Relaxed structures: P-3m1 Ti2O(0001) on Fm-3m Cu(111)

3 cells of Ti2O(0001) on 4 of Cu(111), with [01-10] along [10-1]; the film is strained by −1.1% and −1.1% in the plane and +0.8% along its normal. The learned potential PET-MAD placed the film on the substrate, for up to three pairs of terminations. DFT then relaxed up to 6 Å on each side of the interface, with the rest of the substrate held and the rest of the film rigid, and the same atoms of each slab alone.

The interface (24 Cu, 9 O and 18 Ti atoms), relaxed in r2SCAN+rVV10:
51
Lattice="5.0479 0 0 -2.5239 4.3716 0 0 0 38.4" pbc="T T F"
Cu 1.262 0.724 6.508
Cu 3.787 0.724 6.508
Cu 0.001 2.909 6.508
Cu 2.525 2.909 6.508
Cu 0 1.452 8.536
Cu 2.524 1.452 8.536
Cu -1.262 3.638 8.536
Cu 1.262 3.638 8.536
Cu 0.005 0.002 10.568
Cu 2.529 0.002 10.568
Cu -1.257 2.188 10.568
Cu 1.267 2.188 10.568
Cu 1.277 0.734 12.602
Cu 3.801 0.728 12.619
Cu 0.017 2.919 12.618
Cu 2.539 2.917 12.619
Cu 0.037 1.454 14.656
Cu 2.535 1.455 14.663
Cu 1.285 3.645 14.698
Cu -1.235 3.678 14.655
Cu -1.222 2.225 16.605
Cu 2.572 0.024 16.814
Cu 1.287 2.166 16.802
Cu -2.501 4.371 16.802
Ti 1.272 0.615 19.042
Ti 3.787 2.066 19.034
Ti 1.253 3.543 19.042
Ti 4.632 0.635 21.249
Ti 2.111 2.091 21.246
Ti -0.417 3.545 21.252
O 2.949 0.634 22.571
O 0.427 2.09 22.571
O 2.948 3.548 22.572
Ti 1.266 0.632 23.885
Ti 3.79 2.09 23.885
Ti 1.266 3.547 23.885
Ti 4.633 0.637 26.111
Ti 2.109 2.094 26.111
Ti -0.415 3.551 26.111
O 2.951 0.637 27.424
O 0.427 2.094 27.424
O 2.951 3.551 27.424
Ti 1.269 0.634 28.705
Ti 3.793 2.091 28.705
Ti 1.269 3.548 28.705
Ti 4.627 0.633 31.055
Ti 2.103 2.09 31.055
Ti -0.421 3.547 31.055
O 2.944 0.633 31.957
O 0.42 2.09 31.957
O 2.944 3.547 31.957

The strained slab of P-3m1 Ti2O(0001) alone (9 O and 18 Ti atoms), relaxed in r2SCAN+rVV10:
27
Lattice="5.0479 0 0 -2.5239 4.3716 0 0 0 26.88" pbc="T T F"
Ti 1.265 0.643 6.999
Ti 3.788 2.1 6.999
Ti 1.265 3.557 6.999
Ti 4.631 0.645 9.193
Ti 2.107 2.102 9.194
Ti -0.417 3.559 9.194
O 2.949 0.645 10.516
O 0.425 2.103 10.516
O 2.949 3.56 10.516
Ti 1.265 0.643 11.834
Ti 3.789 2.101 11.834
Ti 1.265 3.558 11.834
Ti 4.631 0.647 14.058
Ti 2.107 2.104 14.058
Ti -0.416 3.561 14.058
O 2.95 0.647 15.371
O 0.426 2.104 15.371
O 2.95 3.562 15.371
Ti 1.268 0.644 16.653
Ti 3.792 2.101 16.653
Ti 1.267 3.558 16.653
Ti 4.626 0.643 19.003
Ti 2.102 2.1 19.003
Ti -0.422 3.557 19.003
O 2.943 0.643 19.904
O 0.419 2.1 19.904
O 2.943 3.557 19.904
